Relaxed point defects in ZnAl2S4 (Fd-3m)

Each is one defect in a periodic cell, named by the atoms that it adds and removes. Nearby atoms may have rearranged, and its site needn't be the most stable one. Unless it was free, the lattice is the bulk crystal's, which may come from another functional.

Zn in place of one S atom (Al16S31Zn9, charge -1, atomic moments summing to 0.5 μB), relaxed in r2SCAN:
56
Lattice="0 0 10.0162 0 -10.0162 0 10.0162 0 0" pbc="T T T"
S 5.13 -7.619 0.038
Al 0.015 -5.075 0.027
S 7.395 -9.947 0.065
S 0.092 -2.646 0.08
S 2.417 -4.989 0.175
Zn 1.268 -8.853 1.184
Zn 6.253 -3.761 1.255
S 5.123 -9.966 2.39
S 7.435 -7.621 2.387
S 0.089 -4.925 2.441
S 2.403 -2.602 2.422
Zn 2.516 -7.509 2.498
Al 5.074 -7.487 2.501
Al 9.991 -2.527 2.496
Al 7.495 -0.045 2.479
S 4.938 -5.062 2.643
S 7.592 -2.445 2.603
S 9.862 -0.159 2.553
Al 2.52 -4.981 2.735
Zn 8.738 -6.257 3.756
Zn 3.746 -1.232 3.751
Al 0.013 -9.988 4.942
S 4.927 -7.369 4.938
S 9.918 -2.391 4.914
S 7.606 -0.076 4.898
S 2.413 -9.838 5.029
Al 2.504 -7.273 5.032
Al 5.061 -4.974 5.041
Al 7.518 -2.476 5.014
S 0.086 -7.571 5.093
S 2.646 -4.925 5.085
S 7.446 -4.887 5.127
S 5.124 -2.565 5.113
Zn 6.244 -8.761 6.242
Zn 1.187 -3.689 6.324
S 0.091 -9.933 7.368
S 2.401 -7.59 7.409
S 5.126 -4.899 7.445
S 7.425 -2.591 7.422
Al 9.989 -7.518 7.489
Al 7.521 -5.001 7.537
Al 5.011 -2.499 7.512
Al 2.504 -0.004 7.463
S 7.589 -7.411 7.562
S 9.92 -5.099 7.623
S 2.597 -2.416 7.598
S 4.911 -0.095 7.584
Zn 3.748 -6.261 8.773
Zn 8.776 -1.251 8.763
S 2.579 -0.178 9.835
S 9.868 -7.466 9.859
S 7.607 -5.111 9.938
S 4.914 -2.428 9.917
Al 7.501 -7.534 9.963
Al 2.505 -2.548 10.009
Al 4.968 -0.003 10.01

Zn in place of one S atom (Al16S31Zn9, charge -3, atomic moments summing to 0.5 μB), relaxed in r2SCAN:
56
Lattice="0 0 10.0162 0 -10.0162 0 10.0162 0 0" pbc="T T T"
Al 4.95 -9.993 0.017
Al 0.017 -5.064 0.026
S 2.402 -4.929 0.036
S 7.391 -9.94 0.073
S 0.083 -2.627 0.076
Zn 1.284 -8.775 1.251
Zn 6.263 -3.701 1.255
S 7.383 -7.621 2.387
S 0.032 -4.9 2.421
S 2.389 -2.64 2.395
S 5.133 -0.027 2.402
Zn 2.6 -7.489 2.53
Al 4.983 -7.433 2.547
Al 9.99 -2.527 2.498
Al 7.475 -0.042 2.497
Al 2.553 -5.058 2.647
S 7.613 -2.426 2.603
S 9.848 -0.147 2.564
S 5.003 -4.959 2.662
Zn 8.73 -6.279 3.733
Zn 3.74 -1.295 3.73
S 9.914 -2.405 4.924
S 7.604 -0.087 4.924
Al 0.016 -9.991 4.951
Al 2.531 -7.361 4.954
S 4.998 -7.349 5.035
Al 5.058 -4.971 5.046
Al 7.523 -2.484 5.012
S 2.398 -9.984 5.088
S 0.022 -7.594 5.121
S 2.66 -4.947 5.06
S 7.455 -4.886 5.13
S 5.132 -2.561 5.13
Zn 6.262 -8.753 6.293
Zn 1.225 -3.707 6.306
S 0.082 -9.94 7.388
S 2.388 -7.617 7.372
S 7.432 -2.587 7.427
Al 9.988 -7.518 7.489
Al 7.525 -5.002 7.531
S 5.134 -4.881 7.452
Al 5.013 -2.49 7.52
Al 2.501 -0.029 7.467
S 7.611 -7.411 7.586
S 9.916 -5.091 7.611
S 2.602 -2.412 7.605
S 4.918 -0.101 7.602
Zn 3.741 -6.279 8.714
Zn 8.768 -1.245 8.769
S 2.562 -0.165 9.846
S 9.852 -7.451 9.868
S 7.604 -5.085 9.931
S 4.916 -2.406 9.908
S 5.139 -7.607 9.976
Al 7.481 -7.516 9.97
Al 2.501 -2.544 9.986

Zn in place of one Al atom (Al15S32Zn9, charge -1), relaxed in r2SCAN:
56
Lattice="0 0 10.0162 0 -10.0162 0 10.0162 0 0" pbc="T T T"
S 7.422 -9.922 0.09
S 5.101 -7.619 0.087
S 2.394 -4.909 0.09
S 0.095 -2.595 0.092
Zn 6.246 -3.775 1.233
Zn 1.25 -8.764 1.253
S 5.101 -9.924 2.394
S 7.426 -7.604 2.407
S 0.092 -4.912 2.392
S 2.409 -2.589 2.406
Al 5.008 -7.5 2.51
S 4.895 -5.119 2.518
Al 2.514 -5.005 2.51
Al 10.013 -2.506 2.504
Al 7.506 0.001 2.501
S 2.586 -7.425 2.588
S 7.6 -2.411 2.584
S 9.917 -0.094 2.59
Zn 8.769 -6.239 3.769
Zn 3.764 -1.238 3.769
S 4.894 -7.492 4.893
S 2.526 -5.12 4.892
S 9.92 -2.395 4.909
S 7.618 -0.094 4.905
Al 2.511 -7.503 5.006
Zn 5.002 -5.009 5.01
Al 7.499 -2.514 5.002
Al 10.014 0.001 5.005
S 2.395 -9.922 5.103
S 0.09 -7.618 5.098
S 7.491 -4.894 5.118
S 5.117 -2.521 5.115
Zn 6.247 -8.778 6.236
Zn 1.243 -3.774 6.236
S 0.093 -9.923 7.42
S 2.41 -7.605 7.424
S 7.427 -2.588 7.424
Al 10.014 -7.51 7.506
Al 7.5 -5.009 7.497
S 5.117 -4.897 7.489
Al 5.005 -2.513 7.497
Al 2.505 0.001 7.508
S 7.601 -7.427 7.6
S 9.921 -5.103 7.615
S 2.585 -2.411 7.599
S 4.91 -0.091 7.615
Zn 3.763 -6.242 8.774
Zn 8.766 -1.254 8.764
S 9.919 -7.424 9.919
S 7.618 -5.107 9.918
S 4.91 -2.396 9.921
S 2.589 -0.093 9.919
Al 7.507 -7.511 10.012
Al 10.014 -5.009 10.012
Al 2.506 -2.505 10.012
Al 5.006 0.001 10.013

Al in place of one S atom (Al17S31Zn8, charge +1), relaxed in r2SCAN:
56
Lattice="0 0 10.0162 0 -10.0162 0 10.0162 0 0" pbc="T T T"
Al 2.497 -2.515 0.004
S 7.39 -9.947 0.065
S 5.084 -7.601 0.135
S 0.096 -2.677 0.094
S 2.426 -4.961 0.196
Zn 1.153 -8.858 1.156
Zn 6.263 -3.777 1.19
S 5.084 -9.876 2.41
S 7.557 -7.66 2.351
S 0.137 -5.094 2.405
S 2.425 -2.569 2.436
Al 5.293 -7.496 2.515
Al 10.004 -2.559 2.494
S 9.874 -0.24 2.537
Al 7.511 -0.088 2.465
S 4.985 -5.144 2.625
S 7.583 -2.495 2.591
Al 2.674 -4.86 2.684
Al 1.54 -7.226 2.788
Zn 8.645 -6.225 3.786
Zn 3.762 -1.198 3.795
S 0.135 -7.608 4.921
S 4.986 -7.387 4.867
S 9.937 -2.442 4.895
S 7.625 -0.094 4.872
Al 0.028 -0.04 4.923
Al 7.526 -2.475 5.017
S 2.426 -9.816 5.051
S 2.694 -4.95 5.061
Al 5.069 -4.947 5.065
S 7.433 -4.873 5.139
S 5.131 -2.554 5.109
Al 2.675 -7.328 5.152
Zn 6.263 -8.822 6.231
Zn 1.24 -3.689 6.325
S 0.096 -9.919 7.337
S 2.426 -7.575 7.442
S 7.432 -2.587 7.425
Al 2.498 -10.008 7.497
Al 10.004 -7.519 7.453
S 7.583 -7.422 7.516
Al 7.525 -4.996 7.537
S 5.131 -4.902 7.457
Al 5.02 -2.489 7.523
S 9.937 -5.117 7.571
S 2.602 -2.391 7.621
S 4.9 -0.078 7.603
Zn 3.762 -6.215 8.814
Zn 8.782 -1.251 8.763
S 9.875 -7.476 9.773
Al 7.512 -7.546 9.923
S 7.624 -5.139 9.918
S 4.899 -2.407 9.933
S 2.572 -0.11 9.902
Al 4.977 -10.013 10.015
Al 0.028 -5.091 9.972

Al in place of one S atom (Al17S31Zn8, charge +3), loosely relaxed in r2SCAN:
56
Lattice="0 0 10.0162 0 -10.0162 0 10.0162 0 0" pbc="T T T"
S 7.385 -9.897 0.08
S 4.966 -7.598 0.121
S 2.423 -5.034 0.113
S 0.119 -2.633 0.085
Zn 1.137 -8.879 1.199
Al 2.925 -7.085 1.195
Zn 6.251 -3.77 1.231
S 5.095 -9.861 2.402
S 7.574 -7.587 2.392
S 0.164 -4.929 2.404
S 2.423 -2.437 2.395
Al 9.979 -2.496 2.485
Al 7.516 -0.034 2.483
S 4.816 -5.192 2.56
S 7.581 -2.433 2.582
S 9.905 -0.104 2.593
Al 5.356 -7.546 2.674
Al 2.472 -4.646 2.685
Zn 8.832 -6.194 3.824
Zn 3.819 -1.18 3.819
S 4.862 -7.435 4.92
S 2.583 -5.155 4.925
S 9.92 -2.417 4.887
S 7.598 -0.096 4.885
Al 5.011 -5.002 5.013
Al 7.512 -2.502 5.006
Al 9.998 -0.018 5.012
S 2.405 -9.877 5.074
S 0.14 -7.614 5.075
S 7.403 -4.915 5.078
S 5.099 -2.611 5.075
Al 2.496 -7.52 5.261
Zn 6.267 -8.826 6.264
Zn 1.187 -3.754 6.263
S 0.091 -9.926 7.4
S 5.139 -4.882 7.374
S 7.425 -2.595 7.417
S 2.398 -7.619 7.522
Al 9.972 -7.529 7.482
Al 7.534 -4.997 7.496
Al 5.018 -2.483 7.495
Al 2.486 -0.048 7.488
S 7.565 -7.423 7.597
S 9.917 -5.126 7.607
S 2.591 -2.454 7.591
S 4.887 -0.097 7.608
Zn 3.824 -6.185 8.592
Zn 8.766 -1.25 8.758
S 9.93 -7.431 9.888
S 7.579 -5.133 9.925
S 4.886 -2.437 9.924
S 2.583 -0.094 9.89
Al 7.59 -7.519 9.993
Al 9.966 -5.014 9.999
Al 2.499 -2.431 9.988
Al 4.997 -0.053 10

Al in place of one S atom (Al17S31Zn8, charge +5), loosely relaxed in r2SCAN:
56
Lattice="0 0 10.0162 0 -10.0162 0 10.0162 0 0" pbc="T T T"
Al 7.57 -7.483 0.017
Al 9.946 -4.889 0.047
Al 2.543 -2.573 0.005
Al 5.097 -0.069 0.047
S 7.47 -9.864 0.113
S 0.136 -2.52 0.118
S 4.778 -7.58 0.243
S 2.403 -5.121 0.214
Zn 0.31 -9.769 0.539
Zn 6.258 -3.761 1.312
S 5.112 -9.836 2.416
S 7.564 -7.584 2.384
S 0.17 -4.904 2.421
S 2.424 -2.43 2.392
Al 5.323 -7.473 2.633
S 4.847 -5.15 2.606
Al 2.527 -4.667 2.63
Al 9.977 -2.49 2.593
S 7.588 -2.422 2.619
Al 7.512 -0.036 2.588
S 9.875 -0.117 2.671
Zn 8.835 -6.192 3.818
Zn 3.823 -1.17 3.814
S 4.877 -7.407 4.919
S 2.605 -5.147 4.906
Al 5.055 -4.955 4.979
Al 7.527 -2.487 5.025
S 9.948 -2.387 4.97
S 7.621 -0.067 4.967
Al 0.003 -10.008 5.088
S 2.43 -9.84 5.12
S 0.177 -7.588 5.12
S 7.456 -4.902 5.109
S 5.112 -2.559 5.101
Al 2.538 -7.481 5.265
Zn 6.266 -8.778 6.291
Zn 1.246 -3.76 6.271
S 5.219 -4.81 7.343
S 7.445 -2.579 7.429
S 0.157 -9.862 7.478
Al 9.963 -7.47 7.488
Al 7.587 -4.972 7.509
Al 5.051 -2.436 7.503
Al 2.542 -0.082 7.483
S 2.496 -7.504 7.59
S 7.591 -7.405 7.675
S 9.965 -5.101 7.689
S 2.617 -2.445 7.658
S 4.906 -0.05 7.69
Zn 4.02 -5.93 8.718
Zn 8.741 -1.252 8.683
Al 2.422 -7.665 9.88
S 2.546 -9.973 9.954
S 0.11 -7.487 9.987
S 7.6 -5.125 9.963
S 4.902 -2.42 9.954

Al in place of one S atom (Al17S31Zn8, charge -1, atomic moments summing to 0.8 μB), relaxed in r2SCAN:
56
Lattice="0 0 10.0162 0 -10.0162 0 10.0162 0 0" pbc="T T T"
Al 4.971 -10.009 0.005
Al 0.009 -5.042 0.005
S 7.392 -9.933 0.079
S 5.11 -7.604 0.081
S 2.405 -4.914 0.072
S 0.081 -2.62 0.078
Zn 1.215 -8.856 1.158
Zn 6.265 -3.754 1.242
S 5.107 -9.933 2.41
S 7.455 -7.618 2.394
S 0.065 -4.899 2.412
S 2.404 -2.585 2.401
Al 2.484 -7.496 2.517
Al 9.977 -2.521 2.494
Al 7.493 -0.037 2.493
Al 5.113 -7.453 2.556
S 4.979 -5.046 2.643
Al 2.547 -4.943 2.607
S 7.577 -2.427 2.599
S 9.863 -0.154 2.566
Zn 8.764 -6.251 3.762
Zn 3.757 -1.249 3.759
S 9.916 -2.408 4.914
S 7.603 -0.087 4.911
Al 0.009 -10.007 4.969
S 4.978 -7.368 4.965
S 2.643 -5 5.012
Al 5.043 -4.971 5.042
Al 7.52 -2.488 5.013
S 2.405 -9.941 5.097
S 0.066 -7.601 5.112
Al 2.546 -7.403 5.07
S 7.444 -4.892 5.12
S 5.126 -2.569 5.119
Zn 6.262 -8.766 6.259
Zn 1.232 -3.729 6.282
S 0.08 -9.934 7.391
S 2.404 -7.611 7.426
S 5.123 -4.896 7.445
S 7.42 -2.589 7.423
Al 9.977 -7.518 7.49
Al 7.519 -4.998 7.523
Al 5.011 -2.492 7.521
Al 2.497 -0.032 7.477
S 7.578 -7.411 7.585
S 9.915 -5.097 7.604
S 2.6 -2.423 7.588
S 4.913 -0.088 7.599
Zn 3.756 -6.258 8.768
Zn 8.762 -1.249 8.764
S 2.575 -0.166 9.845
S 9.866 -7.446 9.858
S 7.605 -5.102 9.923
S 4.914 -2.413 9.924
Al 7.496 -7.52 9.975
Al 2.497 -2.532 9.98

Al in place of one S atom (Al17S31Zn8, charge -3), loosely relaxed in r2SCAN:
56
Lattice="0 0 10.0162 0 -10.0162 0 10.0162 0 0" pbc="T T T"
Al 4.962 -9.987 0.025
Al 0.009 -5.039 0.005
S 7.393 -9.93 0.083
S 0.077 -2.607 0.073
Zn 1.239 -8.782 1.231
Zn 6.3 -3.71 1.248
S 7.389 -7.622 2.39
S 9.99 -4.874 2.39
S 2.387 -2.629 2.377
S 5.136 -0.018 2.412
Al 2.576 -5.017 2.543
Al 9.971 -2.533 2.5
Al 7.481 -0.033 2.504
Al 2.558 -7.453 2.562
Al 4.994 -7.432 2.58
S 7.602 -2.401 2.602
S 9.861 -0.153 2.574
S 5.052 -4.959 2.664
Zn 8.724 -6.263 3.748
Zn 3.744 -1.303 3.743
S 9.908 -2.421 4.926
S 7.606 -0.102 4.928
Al 0.009 -10.009 4.974
Al 2.569 -7.461 4.998
S 2.674 -4.987 5.024
Al 5.043 -4.971 5.041
Al 7.523 -2.493 5.016
S 9.99 -7.622 5.138
S 5.051 -7.347 5.053
S 7.443 -4.881 5.132
S 5.135 -2.565 5.137
S 2.377 -0.056 5.133
Zn 6.299 -8.765 6.301
Zn 1.274 -3.739 6.275
S 0.077 -9.941 7.405
S 2.388 -7.633 7.384
S 5.136 -4.873 7.447
S 7.426 -2.579 7.433
Al 9.971 -7.514 7.479
Al 7.523 -4.997 7.521
Al 5.014 -2.483 7.528
Al 2.496 -0.041 7.482
S 7.603 -7.412 7.611
S 9.909 -5.088 7.592
S 2.605 -2.404 7.607
S 4.921 -0.093 7.609
Zn 3.747 -6.267 8.709
Zn 8.759 -1.236 8.776
S 9.861 -7.438 9.859
S 7.605 -5.084 9.911
S 4.921 -2.403 9.918
S 2.568 -0.148 9.861
S 5.136 -7.601 9.995
Al 7.481 -7.508 9.979
S 2.379 -4.878 9.957
Al 2.496 -2.527 9.971

Al in place of one S atom (Al17S31Zn8, charge +2, atomic moments summing to 0.4 μB), relaxed in r2SCAN:
56
Lattice="0 0 10.0162 0 -10.0162 0 10.0162 0 0" pbc="T T T"
S 7.407 -9.933 0.078
S 5.095 -7.608 0.131
S 0.099 -2.655 0.102
S 2.427 -4.941 0.173
Zn 1.154 -8.892 1.12
Zn 6.272 -3.766 1.191
S 5.094 -9.882 2.405
S 7.553 -7.639 2.372
S 0.153 -5.081 2.41
S 2.424 -2.509 2.426
Al 5.286 -7.511 2.502
Al 10.014 -2.502 2.494
Al 7.509 -0.068 2.476
S 4.96 -5.154 2.599
Al 2.678 -4.766 2.563
S 7.603 -2.476 2.588
S 9.894 -0.174 2.557
Al 1.394 -7.179 2.834
Zn 8.631 -6.203 3.81
Zn 3.8 -1.192 3.807
S 0.152 -7.603 4.931
S 4.961 -7.413 4.859
S 2.646 -5.069 4.943
S 9.944 -2.443 4.887
S 7.628 -0.095 4.88
Al 5.043 -4.973 5.038
Al 7.523 -2.481 5.014
Al 0.019 -0.051 4.961
S 2.427 -9.84 5.071
S 7.41 -4.876 5.136
S 5.118 -2.582 5.102
Al 2.678 -7.449 5.245
Zn 6.274 -8.82 6.246
Zn 1.258 -3.743 6.269
S 0.098 -9.912 7.358
S 5.117 -4.91 7.431
S 7.432 -2.594 7.418
S 2.425 -7.586 7.502
Al 10.015 -7.519 7.51
S 7.604 -7.423 7.536
Al 7.523 -4.998 7.531
Al 5.02 -2.496 7.516
Al 2.503 -0.015 7.507
S 9.944 -5.125 7.569
S 2.597 -2.417 7.595
S 4.904 -0.086 7.601
Zn 3.8 -6.206 8.821
Zn 8.764 -1.253 8.762
S 9.894 -7.455 9.838
Al 7.51 -7.536 9.944
S 7.628 -5.131 9.917
S 4.903 -2.411 9.925
S 2.596 -0.11 9.902
Al 0.019 -5.051 9.962
Al 2.502 -2.504 9.996
Al 5.008 -0.006 10.005

Al in place of one S atom (Al17S31Zn8, charge +4, atomic moments summing to 0.4 μB), loosely relaxed in r2SCAN:
56
Lattice="0 0 10.0162 0 -10.0162 0 10.0162 0 0" pbc="T T T"
Al 9.969 -4.9 0.029
Al 5.115 -0.052 0.023
S 7.481 -9.887 0.116
S 0.123 -2.526 0.12
Al 2.416 -7.643 0.178
S 4.995 -7.58 0.174
S 2.426 -4.989 0.179
Zn 0.357 -9.672 0.568
Zn 6.259 -3.763 1.275
S 5.104 -9.841 2.407
S 7.568 -7.589 2.403
S 0.176 -4.914 2.414
S 2.424 -2.442 2.41
Al 5.313 -7.482 2.587
S 4.854 -5.157 2.592
Al 2.531 -4.694 2.595
Al 9.982 -2.495 2.578
S 7.582 -2.429 2.614
Al 7.514 -0.031 2.576
S 9.883 -0.119 2.671
Zn 8.835 -6.193 3.82
Zn 3.818 -1.17 3.814
S 4.863 -7.411 4.898
S 2.603 -5.156 4.899
Al 5.045 -4.968 4.982
Al 7.526 -2.489 5.02
S 9.945 -2.388 4.96
S 7.623 -0.071 4.957
Al 0.009 -10.004 5.092
S 2.436 -9.837 5.132
S 0.178 -7.584 5.135
S 7.444 -4.9 5.104
S 5.112 -2.57 5.097
Al 2.541 -7.476 5.338
Zn 6.256 -8.765 6.26
Zn 1.253 -3.761 6.259
S 5.188 -4.837 7.359
S 7.439 -2.584 7.422
S 0.143 -9.878 7.473
Al 9.956 -7.477 7.507
Al 7.571 -4.981 7.505
Al 5.04 -2.45 7.5
Al 2.539 -0.071 7.5
S 7.581 -7.406 7.632
S 2.615 -2.438 7.628
S 2.459 -7.549 7.69
S 9.958 -5.094 7.665
S 4.918 -0.058 7.662
Zn 8.742 -1.262 8.698
Zn 3.987 -5.984 8.759
S 0.004 -7.46 9.942
S 7.613 -5.112 9.948
S 4.912 -2.405 9.942
S 2.562 -0.013 9.934
Al 7.506 -7.483 10.011
Al 2.537 -2.528 10.01

Al in place of one S atom (Al17S31Zn8, charge -2, atomic moments summing to 0.4 μB), loosely relaxed in r2SCAN:
56
Lattice="0 0 10.0162 0 -10.0162 0 10.0162 0 0" pbc="T T T"
Al 4.975 -10.007 0.005
Al 0.012 -5.044 0.016
S 7.406 -9.942 0.069
S 2.403 -4.917 0.069
S 0.086 -2.62 0.079
Zn 1.205 -8.806 1.208
Zn 6.26 -3.743 1.252
S 7.409 -7.622 2.386
S 0.042 -4.895 2.419
S 2.395 -2.603 2.409
S 5.157 -0.02 2.387
Al 2.602 -7.52 2.504
Al 5.036 -7.465 2.523
Al 9.983 -2.528 2.5
Al 7.491 -0.053 2.488
Al 2.53 -4.989 2.643
S 7.606 -2.441 2.6
S 9.857 -0.154 2.571
S 4.977 -4.992 2.661
Zn 8.734 -6.262 3.751
Zn 3.755 -1.247 3.753
S 9.913 -2.403 4.923
S 7.607 -0.093 4.912
Al 0.011 -9.998 4.969
Al 2.515 -7.363 5.022
S 4.973 -7.351 5.011
S 2.643 -4.959 5.048
Al 5.048 -4.976 5.041
Al 7.518 -2.488 5.011
S 2.399 -9.949 5.099
S 0.034 -7.595 5.123
S 7.447 -4.887 5.128
S 5.125 -2.564 5.127
Zn 6.258 -8.762 6.256
Zn 1.224 -3.707 6.305
S 0.084 -9.936 7.395
S 2.391 -7.604 7.406
S 7.426 -2.592 7.422
Al 9.979 -7.515 7.486
Al 7.52 -5.004 7.527
S 5.125 -4.887 7.45
Al 5.012 -2.493 7.518
Al 2.502 -0.022 7.482
S 7.601 -7.414 7.57
S 9.915 -5.09 7.61
S 2.6 -2.409 7.607
S 4.917 -0.1 7.594
Zn 3.752 -6.262 8.759
Zn 8.766 -1.253 8.763
S 9.858 -7.442 9.858
S 7.606 -5.096 9.923
S 4.917 -2.416 9.911
S 2.571 -0.153 9.858
S 5.161 -7.622 9.988
Al 7.494 -7.524 9.958
Al 2.503 -2.529 9.993

Al in place of one Zn atom (Al17S32Zn7, charge +1), relaxed in r2SCAN:
56
Lattice="0 0 10.0162 0 -10.0162 0 10.0162 0 0" pbc="T T T"
Al 5.037 -10.013 0
Al 7.489 -7.514 0
Al 0.005 -4.981 0.001
Al 2.503 -2.528 -0.001
S 7.429 -9.919 0.093
S 5.099 -7.609 0.092
S 2.409 -4.92 0.093
S 0.1 -2.591 0.093
Al 1.255 -8.764 1.248
Zn 6.259 -3.755 1.254
S 5.098 -9.92 2.404
S 7.43 -7.608 2.404
S 0.098 -4.922 2.404
S 2.41 -2.591 2.402
Al 7.489 -10.011 2.498
Al 5.037 -7.516 2.497
Al 2.502 -4.981 2.498
Al 0.005 -2.531 2.497
S 2.565 -7.453 2.559
S 4.901 -5.114 2.592
S 7.62 -2.395 2.591
S 9.96 -0.058 2.559
Zn 8.759 -6.253 3.761
Zn 3.758 -1.253 3.754
S 4.903 -7.421 4.899
S 2.591 -5.112 4.9
S 9.929 -2.395 4.899
S 7.619 -0.083 4.9
Al 0.005 -10.012 5.031
Al 2.503 -7.514 5.031
Al 5.008 -5.007 5.006
Al 7.514 -2.501 5.005
S 2.41 -9.919 5.091
S 0.099 -7.608 5.09
S 7.421 -4.913 5.098
S 5.102 -2.595 5.094
Zn 6.26 -8.762 6.26
Zn 1.25 -3.755 6.259
S 0.099 -9.92 7.421
S 2.411 -7.608 7.421
S 5.101 -4.917 7.418
S 7.425 -2.594 7.418
Al 2.503 -10.013 7.481
Al 0.006 -7.515 7.481
Al 7.513 -5.006 7.511
Al 5.01 -2.503 7.509
S 7.62 -7.421 7.617
S 9.928 -5.113 7.618
S 2.593 -2.397 7.615
S 4.903 -0.087 7.616
Zn 3.758 -6.257 8.762
Zn 8.765 -1.253 8.762
S 7.618 -5.111 9.928
S 4.904 -2.397 9.925
S 9.961 -7.453 9.954
S 2.568 -0.059 9.952

One Zn vacancy (Al32S64Zn15, charge -2), relaxed in r2SCAN:
111
Lattice="10.0162 -10.0162 0 10.0162 0 10.0162 0 -10.0162 10.0162" pbc="T T T"
S 7.419 -7.609 2.407
S 2.413 -2.603 2.408
Al 10.013 -12.434 2.508
Al 7.605 -10.025 2.507
S 9.94 -10.098 2.583
S 4.915 -5.107 2.598
Zn 8.783 -6.278 3.733
Zn 3.744 -1.24 3.733
S 9.923 -12.443 4.924
S 7.596 -10.115 4.923
Al 10.013 -10.026 4.918
S 4.917 -7.422 4.912
S 2.601 -5.106 4.911
Al 5.011 -5.011 5.006
Al 7.514 -2.508 5.006
S 12.431 -9.929 5.101
S 10.111 -7.607 5.101
S 7.424 -4.921 5.097
S 5.101 -2.598 5.097
Zn 11.265 -13.776 6.261
Zn 6.263 -8.774 6.262
S 7.42 -12.617 7.414
S 10.111 -9.928 7.393
S 2.411 -7.61 7.416
S 12.431 -7.607 7.394
S 5.103 -4.919 7.418
S 7.422 -2.6 7.418
Al 12.515 -10.012 7.498
Al 10.026 -7.523 7.498
Al 7.514 -5.011 7.51
Al 5.011 -2.508 7.51
Al 10.01 -17.523 7.596
S 9.918 -15.108 7.589
S 12.619 -12.429 7.605
S 4.929 -10.119 7.589
S 14.931 -10.116 7.605
Al 2.514 -10.028 7.597
S 7.61 -7.419 7.605
S 9.922 -5.107 7.605
Zn 8.776 -11.263 8.764
Zn 3.745 -6.278 8.771
Zn 13.768 -6.271 8.763
Zn 8.782 -1.241 8.771
S 9.934 -17.448 9.933
S 7.594 -15.106 9.915
S 4.932 -12.445 9.916
S 14.933 -12.43 9.919
S 2.59 -10.104 9.933
S 12.618 -10.114 9.918
S 9.924 -7.421 9.918
S 7.609 -5.105 9.919
Al 7.599 -17.523 10.005
Al 10.01 -15.112 10.005
Al 12.515 -12.536 10.022
Al 2.515 -12.44 10.006
Al 4.925 -10.028 10.006
Al 15.039 -10.012 10.021
Al 7.502 -7.524 10.022
Al 10.027 -5 10.021
S 12.429 -14.935 10.106
S 10.108 -12.638 10.104
S 7.4 -9.931 10.104
S 17.438 -9.927 10.106
S 5.103 -7.609 10.106
S 15.141 -7.604 10.104
S 12.434 -4.898 10.104
S 10.112 -2.601 10.106
Zn 6.262 -13.777 11.266
Zn 16.279 -13.776 11.276
Zn 11.27 -8.769 11.27
S 10.113 -14.932 12.423
S 12.43 -12.641 12.427
S 5.107 -9.926 12.424
S 15.146 -9.927 12.426
S 7.396 -7.608 12.427
S 10.112 -4.894 12.426
Al 14.937 -17.526 12.525
Al 12.529 -15.117 12.524
Al 10.026 -12.535 12.51
Al 7.503 -10.012 12.51
Al 15.038 -7.524 12.51
Al 12.515 -5.001 12.51
S 12.602 -17.453 12.601
S 14.943 -15.11 12.615
S 7.61 -12.428 12.614
S 17.614 -12.441 12.614
S 9.922 -10.116 12.614
S 12.62 -7.42 12.613
Zn 13.767 -11.262 13.754
Zn 8.777 -6.272 13.754
Al 12.53 -17.525 14.936
S 14.946 -17.436 14.94
S 12.619 -15.108 14.94
S 9.924 -12.43 14.928
S 7.609 -10.114 14.927
Al 15.026 -15.028 15.019
Al 17.532 -12.523 15.019
Al 10.027 -10.012 15.034
Al 12.515 -7.524 15.034
S 17.439 -14.936 15.112
S 15.119 -12.615 15.112
S 12.433 -9.931 15.137
S 10.108 -7.605 15.137
Zn 16.278 -18.78 16.278
Zn 11.276 -13.777 16.278
S 15.121 -14.933 17.43
S 10.114 -9.925 17.432
Al 17.531 -15.027 17.524
Al 15.027 -12.523 17.524
S 17.611 -17.432 17.605
S 12.622 -12.443 17.605
